Relaxed crystal structures

CsMn2PO (I4mm), relaxed in r2SCAN+rVV10:
{"group": "I4mm", "cell": {"a": 3.864, "c": 13.663}, "sites": [["Cs", "2a", 0, 0, 0], ["Mn", "4b", 0, 0.5, 0.2339], ["P", "2a", 0, 0, 0.337], ["O", "2a", 0, 0, 0.6694]]}

CsMn2PSe (I4mm), relaxed in r2SCAN+rVV10:
{"group": "I4mm", "cell": {"a": 4.139, "c": 14.708}, "sites": [["Cs", "2a", 0, 0, 0], ["Mn", "4b", 0, 0.5, 0.2614], ["P", "2a", 0, 0, 0.3477], ["Se", "2a", 0, 0, 0.658]]}

Mn2PCl (P4mm), relaxed in r2SCAN+rVV10:
{"group": "P4mm", "cell": {"a": 4.271, "c": 4.422}, "sites": [["Mn", "2c", 0.5, 0, 0], ["P", "1a", 0, 0, 0.2548], ["Cl", "1b", 0.5, 0.5, 0.7014]]}
